Relaxed structures from a DFT study of these cases:
- O in place of one Ti atom in the top plane of the Si/Ti-terminated C54-TiSi2(131) surface; axes a < b < c
- O in place of one Ti atom 0.6 Å below the Si/Ti-terminated C54-TiSi2(131) surface; axes a < b < c
- O in place of one Ti atom 2.8 Å below the Si/Ti-terminated C54-TiSi2(131) surface; axes a < b < c
- O in place of one Ti atom 4.6 Å below the Si/Ti-terminated C54-TiSi2(131) surface; axes a < b < c

They can include metastable forms, forms that only their symmetry keeps from distorting, and reference structures, such as a clean host or a free molecule. Many lattices were held, and may come from another functional. Learned potentials proposed many of the starting structures, and made any amorphous part.

A slab (1 O, 40 Si and 19 Ti atoms), relaxed in rev-vdW-DF2 with the first 18 atoms held:
60
Lattice="8.3057 0 0 -4.139 8.8658 0 0 0 23.3" pbc="T T F"
Si -1.577 3.965 5.5
Si 1.216 3.954 5.54
Ti 3.972 3.96 5.52
Ti -2.25 8.393 5.52
Si 0.507 8.398 5.5
Si 3.299 8.387 5.54
Si 0.493 1.588 6.075
Si 3.285 1.577 6.115
Ti 6.042 1.582 6.095
Ti -0.18 6.015 6.095
Si 2.576 6.021 6.075
Si 5.368 6.01 6.115
Ti -0.194 3.316 7.821
Si 2.562 3.321 7.801
Si 5.355 3.31 7.841
Si -0.868 7.743 7.841
Ti 1.889 7.749 7.821
Si 4.646 7.754 7.801
Si 4.607 0.959 8.316
Si -1.614 5.387 8.324
Ti 1.862 0.94 8.364
Si 7.421 0.933 8.376
Si 1.201 5.363 8.381
Ti 3.948 5.375 8.366
Si 1.189 2.653 10.144
Ti 3.965 2.67 10.119
Si 6.72 2.673 10.093
Ti -2.273 7.101 10.108
Si 0.486 7.1 10.075
Si 3.258 7.099 10.132
Si 0.453 0.3 10.653
Si 3.278 0.279 10.705
Ti 6.003 0.308 10.663
Ti -0.196 4.731 10.702
Si 2.555 4.724 10.668
Si 5.348 4.728 10.705
Si 2.549 2.034 12.348
Si 5.357 2.014 12.442
Ti 1.832 6.446 12.409
Si 4.593 6.463 12.372
Ti -0.191 1.986 12.466
Si -0.882 6.451 12.473
Ti -2.317 8.511 12.945
Si 0.425 8.549 12.867
Si -1.61 4.051 12.977
Ti 3.951 4.084 12.983
Si 3.231 8.496 12.983
Si 1.234 4.04 13.088
Si 0.396 5.843 14.557
Ti -2.282 5.934 14.642
Si 3.182 5.868 14.621
Si 1.383 1.508 14.662
Ti 4.068 1.328 14.8
Si 7.013 1.071 15.11
Ti -0.243 3.392 15.207
Si 5.408 3.579 15.186
Si 4.384 7.967 15.218
Si 2.577 3.53 15.347
Si -1.604 8.284 15.54
O 5.525 0.58 15.705

A slab (1 O, 40 Si and 19 Ti atoms), relaxed in rev-vdW-DF2 with the first 18 atoms held:
60
Lattice="8.3057 0 0 -4.139 8.8658 0 0 0 23.3" pbc="T T F"
Si -1.577 3.965 5.5
Si 1.216 3.954 5.54
Ti 3.972 3.96 5.52
Ti -2.25 8.393 5.52
Si 0.507 8.398 5.5
Si 3.299 8.387 5.54
Si 0.493 1.588 6.075
Si 3.285 1.577 6.115
Ti 6.042 1.582 6.095
Ti -0.18 6.015 6.095
Si 2.576 6.021 6.075
Si 5.368 6.01 6.115
Ti -0.194 3.316 7.821
Si 2.562 3.321 7.801
Si 5.355 3.31 7.841
Si -0.868 7.743 7.841
Ti 1.889 7.749 7.821
Si 4.646 7.754 7.801
Si 4.606 0.955 8.321
Si -1.611 5.389 8.327
Ti 1.865 0.939 8.355
Si 7.423 0.933 8.375
Si 1.2 5.361 8.392
Ti 3.949 5.372 8.381
Si 1.178 2.66 10.121
Ti 3.951 2.68 10.103
Si 6.706 2.671 10.074
Ti -2.269 7.098 10.112
Si 0.488 7.092 10.103
Si 3.255 7.083 10.145
Si 0.449 0.285 10.646
Si 3.279 0.29 10.692
Ti 6.012 0.29 10.676
Ti -0.212 4.725 10.694
Si 2.54 4.73 10.69
Si 5.342 4.726 10.705
Ti -0.209 2.019 12.401
Si 2.54 2.038 12.356
Si 5.354 2.023 12.417
Si -0.837 6.431 12.516
Ti 1.868 6.434 12.499
Si 4.631 6.447 12.455
Ti -2.283 8.526 12.888
Si 0.403 8.548 12.902
Si -1.633 4.071 12.967
Ti 3.935 4.059 12.978
Si 3.335 8.512 12.984
Si 1.192 4.026 13.066
Si 6.603 1.371 14.542
Si 1.231 1.409 14.654
Ti 3.93 1.431 14.652
Si 0.325 5.757 14.715
Ti -2.267 5.852 14.707
O 1.865 6.528 14.842
Si 3.385 5.684 14.875
Ti -0.279 3.374 15.247
Si -3.611 7.985 15.173
Si 5.304 3.506 15.287
Si -1.104 8.035 15.306
Si 2.516 3.461 15.368

A slab (1 O, 40 Si and 19 Ti atoms), relaxed in rev-vdW-DF2 with the first 18 atoms held:
60
Lattice="8.3057 0 0 -4.139 8.8658 0 0 0 23.3" pbc="T T F"
Si -1.577 3.965 5.5
Si 1.216 3.954 5.54
Ti 3.972 3.96 5.52
Ti -2.25 8.393 5.52
Si 0.507 8.398 5.5
Si 3.299 8.387 5.54
Si 0.493 1.588 6.075
Si 3.285 1.577 6.115
Ti 6.042 1.582 6.095
Ti -0.18 6.015 6.095
Si 2.576 6.021 6.075
Si 5.368 6.01 6.115
Ti -0.194 3.316 7.821
Si 2.562 3.321 7.801
Si 5.355 3.31 7.841
Si -0.868 7.743 7.841
Ti 1.889 7.749 7.821
Si 4.646 7.754 7.801
Si 4.609 0.957 8.325
Si -1.611 5.388 8.319
Ti 1.864 0.939 8.362
Si 7.421 0.934 8.382
Si 1.197 5.363 8.385
Ti 3.95 5.376 8.376
Si 1.182 2.658 10.125
Ti 3.952 2.673 10.11
Si 6.706 2.668 10.077
Ti -2.27 7.102 10.099
Si 0.481 7.105 10.084
Si 3.26 7.095 10.14
Si 0.46 0.287 10.662
Si 3.271 0.29 10.711
Ti 6.009 0.297 10.7
Ti -0.203 4.729 10.695
Si 2.552 4.731 10.672
Si 5.333 4.731 10.689
Ti -0.223 2.017 12.39
Si 2.543 2.046 12.368
Si 5.339 2.034 12.424
Ti 1.841 6.454 12.425
Si 4.635 6.472 12.395
Si -0.884 6.445 12.457
Si 0.428 8.541 12.94
Si 1.211 4.039 13.049
Si -1.623 4.072 12.963
Ti 3.942 4.103 13.001
Ti -2.296 8.545 12.953
Si 3.29 8.494 13.085
Si 6.613 1.462 14.565
Si 0.452 5.852 14.633
Si 1.074 1.405 14.656
Ti -2.254 5.804 14.683
Si 3.222 5.925 14.664
Ti 3.905 1.433 14.786
Ti -0.257 3.467 15.239
Si 2.476 3.575 15.237
Si -0.992 7.858 15.174
Si 5.313 3.508 15.3
Si -3.581 7.918 15.266
O 3.732 0.165 16.186

A slab (1 O, 40 Si and 19 Ti atoms), relaxed in rev-vdW-DF2 with the first 18 atoms held:
60
Lattice="8.3057 0 0 -4.139 8.8658 0 0 0 23.3" pbc="T T F"
Si -1.577 3.965 5.5
Si 1.216 3.954 5.54
Ti 3.972 3.96 5.52
Ti -2.25 8.393 5.52
Si 0.507 8.398 5.5
Si 3.299 8.387 5.54
Si 0.493 1.588 6.075
Si 3.285 1.577 6.115
Ti 6.042 1.582 6.095
Ti -0.18 6.015 6.095
Si 2.576 6.021 6.075
Si 5.368 6.01 6.115
Ti -0.194 3.316 7.821
Si 2.562 3.321 7.801
Si 5.355 3.31 7.841
Si -0.868 7.743 7.841
Ti 1.889 7.749 7.821
Si 4.646 7.754 7.801
Ti 1.861 0.943 8.349
Si 4.605 0.958 8.308
Si -1.608 5.391 8.338
Si 7.421 0.935 8.377
Si 1.2 5.365 8.388
Ti 3.947 5.373 8.37
Si 1.182 2.667 10.122
Ti 3.965 2.675 10.103
Si 6.708 2.679 10.084
Ti -2.269 7.094 10.139
Si 0.482 7.081 10.096
Si 3.285 7.088 10.151
Si 0.463 0.31 10.63
Si 3.257 0.298 10.645
Ti 6.001 0.293 10.629
Ti -0.215 4.723 10.731
Si 2.562 4.737 10.659
Si 5.346 4.726 10.734
Ti -0.22 2.025 12.409
Si 2.58 2.036 12.361
Si 5.386 2.021 12.416
Ti 1.851 6.435 12.434
Si -0.875 6.474 12.502
Si 4.63 6.462 12.484
Si 0.483 8.544 12.845
Si 3.231 8.509 12.917
Ti -2.29 8.57 12.922
Si 1.242 4.006 13.033
Ti 3.935 4.063 12.961
Si -1.644 4.118 13.069
Ti 3.962 1.336 14.622
Si 1.179 1.409 14.627
Si 6.613 1.368 14.62
Si 0.408 5.74 14.628
Si 3.119 5.731 14.7
Si -0.955 7.763 15.109
Ti 1.801 7.822 15.147
Si 4.66 7.805 15.078
Si 5.423 3.57 15.175
Ti -0.243 3.378 15.291
Si 2.639 3.389 15.343
O -2.324 7.284 16.035

A slab (1 O, 40 Si and 19 Ti atoms), relaxed in rev-vdW-DF2 with the first 18 atoms held:
60
Lattice="8.3057 0 0 -4.139 8.8658 0 0 0 23.3" pbc="T T F"
Si -1.577 3.965 5.5
Si 1.216 3.954 5.54
Ti 3.972 3.96 5.52
Ti -2.25 8.393 5.52
Si 0.507 8.398 5.5
Si 3.299 8.387 5.54
Si 0.493 1.588 6.075
Si 3.285 1.577 6.115
Ti 6.042 1.582 6.095
Ti -0.18 6.015 6.095
Si 2.576 6.021 6.075
Si 5.368 6.01 6.115
Ti -0.194 3.316 7.821
Si 2.562 3.321 7.801
Si 5.355 3.31 7.841
Si -0.868 7.743 7.841
Ti 1.889 7.749 7.821
Si 4.646 7.754 7.801
Si 4.607 0.957 8.317
Si -1.609 5.388 8.33
Ti 1.86 0.941 8.358
Si 7.42 0.933 8.379
Si 1.201 5.366 8.384
Ti 3.948 5.374 8.367
Si 1.185 2.657 10.132
Ti 3.965 2.676 10.109
Si 6.707 2.669 10.096
Ti -2.277 7.103 10.103
Si 0.48 7.092 10.09
Si 3.282 7.089 10.154
Si 0.452 0.305 10.655
Si 3.249 0.302 10.664
Ti 6.006 0.289 10.66
Ti -0.211 4.718 10.712
Si 2.552 4.734 10.66
Si 5.352 4.727 10.723
Ti -0.206 2.022 12.434
Si 2.572 2.043 12.383
Si 5.374 2.012 12.436
Si -0.891 6.48 12.409
Ti 1.855 6.46 12.418
Si 4.635 6.465 12.424
Si 0.452 8.528 12.915
Ti -2.296 8.568 12.929
Si 1.246 4.038 13.038
Ti 3.938 4.086 12.973
Si 3.306 8.478 13.039
Si -1.636 4.136 13.053
Si 0.338 5.822 14.534
Si 6.601 1.359 14.632
Si 1.19 1.421 14.726
Ti 3.948 1.364 14.655
Si 3.16 5.79 14.691
Si 5.282 3.493 15.154
Ti 1.768 7.822 15.186
Si -3.496 7.883 15.23
Si -1.045 7.86 15.215
Ti -0.338 3.49 15.323
Si 2.573 3.418 15.38
O 6.395 4.001 16.289

A slab (1 O, 40 Si and 19 Ti atoms), relaxed in rev-vdW-DF2 with the first 18 atoms held:
60
Lattice="8.3057 0 0 -4.139 8.8658 0 0 0 23.3" pbc="T T F"
Si -1.577 3.965 5.5
Si 1.216 3.954 5.54
Ti 3.972 3.96 5.52
Ti -2.25 8.393 5.52
Si 0.507 8.398 5.5
Si 3.299 8.387 5.54
Si 0.493 1.588 6.075
Si 3.285 1.577 6.115
Ti 6.042 1.582 6.095
Ti -0.18 6.015 6.095
Si 2.576 6.021 6.075
Si 5.368 6.01 6.115
Ti -0.194 3.316 7.821
Si 2.562 3.321 7.801
Si 5.355 3.31 7.841
Si -0.868 7.743 7.841
Ti 1.889 7.749 7.821
Si 4.646 7.754 7.801
Ti 1.858 0.939 8.339
Si 4.595 0.958 8.305
Si -1.602 5.387 8.323
Si 7.421 0.935 8.362
Si 1.213 5.363 8.402
Ti 3.953 5.372 8.393
Si 1.22 2.662 10.136
Ti 3.949 2.661 10.118
Si 6.722 2.67 10.089
Ti -2.288 7.086 10.09
Si 0.496 7.088 10.109
Si 3.258 7.09 10.139
Si 0.455 0.292 10.641
Si 3.237 0.275 10.643
Ti 5.993 0.326 10.601
Ti -0.208 4.7 10.677
Si 5.348 4.702 10.669
Si 2.514 4.784 10.818
Ti -0.208 2.025 12.417
Si 2.495 2.024 12.379
Si 5.349 1.969 12.425
Si 4.676 6.379 12.382
Si -0.925 6.339 12.455
Si 0.366 8.511 12.803
Si -1.636 4.029 12.995
Ti 3.949 4.023 12.982
Si 1.222 4.197 13.006
Ti -2.26 8.446 12.991
O 1.891 7.659 13.134
Si 3.439 8.518 13.076
Ti 3.922 1.368 14.636
Si 1.214 1.36 14.679
Si 6.585 1.416 14.662
Ti -2.234 5.761 14.725
Si 3.444 5.678 14.922
Si 0.428 5.74 14.998
Ti 1.893 7.818 15.129
Ti -0.276 3.393 15.213
Si 2.479 3.456 15.206
Si -0.748 7.828 15.182
Si 4.536 7.835 15.204
Si 5.197 3.492 15.346

A slab (1 O, 40 Si and 19 Ti atoms), relaxed in rev-vdW-DF2 with the first 18 atoms held:
60
Lattice="8.3057 0 0 -4.139 8.8658 0 0 0 23.3" pbc="T T F"
Si -1.577 3.965 5.5
Si 1.216 3.954 5.54
Ti 3.972 3.96 5.52
Ti -2.25 8.393 5.52
Si 0.507 8.398 5.5
Si 3.299 8.387 5.54
Si 0.493 1.588 6.075
Si 3.285 1.577 6.115
Ti 6.042 1.582 6.095
Ti -0.18 6.015 6.095
Si 2.576 6.021 6.075
Si 5.368 6.01 6.115
Ti -0.194 3.316 7.821
Si 2.562 3.321 7.801
Si 5.355 3.31 7.841
Si -0.868 7.743 7.841
Ti 1.889 7.749 7.821
Si 4.646 7.754 7.801
Si 4.603 0.953 8.318
Si -1.597 5.385 8.33
Ti 1.864 0.937 8.358
Si 7.415 0.935 8.381
Si 1.206 5.369 8.399
Ti 3.954 5.385 8.392
Si 1.183 2.625 10.133
Ti 3.963 2.638 10.128
Si 6.717 2.666 10.107
Ti -2.276 7.098 10.087
Si 0.465 7.113 10.076
Si 3.283 7.132 10.132
Si 2.531 4.702 10.528
Si 0.475 0.286 10.684
Si 3.255 0.269 10.694
Ti 5.999 0.306 10.663
Ti -0.188 4.704 10.699
Si 5.331 4.719 10.693
O 1.898 5.045 12.129
Si 2.565 1.974 12.388
Si -0.934 6.443 12.439
Si 4.676 6.454 12.399
Ti -0.225 1.97 12.451
Si 5.341 1.97 12.482
Si -1.631 4.058 12.953
Ti 3.907 4.077 12.965
Si 0.563 8.356 12.961
Si 3.145 8.354 12.993
Ti -2.305 8.51 12.983
Si 1.224 3.874 13.22
Ti 3.95 1.355 14.659
Si 6.593 1.404 14.663
Ti -2.291 5.815 14.69
Si 0.313 5.916 14.729
Si 1.219 1.381 14.753
Si 3.359 5.822 14.808
Ti -0.255 3.476 15.231
Si 4.567 7.926 15.229
Si 2.521 3.518 15.325
Si 5.218 3.514 15.286
Si -1.005 7.945 15.313
Ti 1.817 7.866 15.283

A slab (1 O, 40 Si and 19 Ti atoms), relaxed in rev-vdW-DF2 with the first 18 atoms held:
60
Lattice="8.3057 0 0 -4.139 8.8658 0 0 0 23.3" pbc="T T F"
Si -1.577 3.965 5.5
Si 1.216 3.954 5.54
Ti 3.972 3.96 5.52
Ti -2.25 8.393 5.52
Si 0.507 8.398 5.5
Si 3.299 8.387 5.54
Si 0.493 1.588 6.075
Si 3.285 1.577 6.115
Ti 6.042 1.582 6.095
Ti -0.18 6.015 6.095
Si 2.576 6.021 6.075
Si 5.368 6.01 6.115
Ti -0.194 3.316 7.821
Si 2.562 3.321 7.801
Si 5.355 3.31 7.841
Si -0.868 7.743 7.841
Ti 1.889 7.749 7.821
Si 4.646 7.754 7.801
Si 4.539 0.951 8.211
Si 7.463 0.907 8.298
Si -1.613 5.389 8.332
Ti 1.871 0.94 8.366
Si 1.182 5.383 8.416
Ti 3.946 5.385 8.384
Si 1.295 2.719 10.14
Ti 3.961 2.704 10.085
Ti -2.306 7.137 10.085
Si 3.156 7.238 10.147
Si 7.001 2.467 10.174
Si 0.595 7.246 10.185
Si 3.164 0.289 10.65
Si 0.461 0.37 10.695
Ti -0.201 4.732 10.672
Si 2.583 4.811 10.666
Si 5.381 4.762 10.674
O 5.589 1.664 10.861
Si 2.62 2.057 12.359
Si -0.902 6.427 12.418
Si 4.654 6.488 12.357
Ti 1.932 6.443 12.497
Ti -0.077 2.047 12.574
Si 5.493 2.003 12.59
Si -1.596 4.077 12.91
Ti 3.973 4.129 12.966
Si 0.418 8.407 12.967
Ti -2.27 8.542 12.957
Si 1.275 4.092 13.074
Si 3.359 8.495 13.127
Ti 4.011 1.365 14.543
Si 0.378 5.861 14.645
Ti -2.238 5.806 14.663
Si 1.337 1.371 14.823
Si 6.65 1.394 14.758
Si 3.367 5.824 14.758
Ti -0.207 3.425 15.204
Ti 1.839 7.847 15.229
Si 2.623 3.461 15.256
Si 5.299 3.47 15.266
Si -3.64 7.923 15.261
Si -0.944 7.965 15.262

A slab (1 O, 40 Si and 19 Ti atoms), relaxed in rev-vdW-DF2 with the first 18 atoms held:
60
Lattice="8.3057 0 0 -4.139 8.8658 0 0 0 23.3" pbc="T T F"
Si -1.577 3.965 5.5
Si 1.216 3.954 5.54
Ti 3.972 3.96 5.52
Ti -2.25 8.393 5.52
Si 0.507 8.398 5.5
Si 3.299 8.387 5.54
Si 0.493 1.588 6.075
Si 3.285 1.577 6.115
Ti 6.042 1.582 6.095
Ti -0.18 6.015 6.095
Si 2.576 6.021 6.075
Si 5.368 6.01 6.115
Ti -0.194 3.316 7.821
Si 2.562 3.321 7.801
Si 5.355 3.31 7.841
Si -0.868 7.743 7.841
Ti 1.889 7.749 7.821
Si 4.646 7.754 7.801
Ti 1.862 0.945 8.349
Si 7.44 0.946 8.338
Si 4.585 0.979 8.274
Si -1.626 5.376 8.33
Si 1.204 5.355 8.365
Ti 3.95 5.364 8.362
Si 0.341 7.058 9.993
Si 1.18 2.68 10.093
Ti 3.948 2.694 10.082
Ti -2.258 7.15 10.111
Si 6.676 2.511 10.154
Si 3.429 7.026 10.184
O 1.873 7.783 10.421
Si 0.523 0.37 10.682
Si 3.201 0.362 10.71
Ti -0.225 4.692 10.672
Si 2.556 4.714 10.671
Si 5.388 4.712 10.687
Si 5.373 1.933 12.3
Si 2.549 2.059 12.409
Si -0.851 6.445 12.422
Ti 1.905 6.471 12.414
Si 4.637 6.491 12.365
Ti -0.186 2.056 12.481
Si -1.659 4.084 12.926
Ti 3.95 4.09 12.945
Si 1.213 4.097 13.026
Ti -2.273 8.547 13.02
Si 0.422 8.485 13.028
Si 3.386 8.501 13.201
Ti 3.943 1.439 14.605
Si 6.554 1.469 14.583
Si 3.357 5.834 14.724
Ti -2.241 5.859 14.652
Si 0.413 5.874 14.676
Si 1.234 1.423 14.77
Ti -0.269 3.461 15.191
Si 2.541 3.531 15.245
Ti 1.858 7.887 15.239
Si 5.242 3.556 15.258
Si 4.592 7.925 15.315
Si -0.868 7.971 15.267
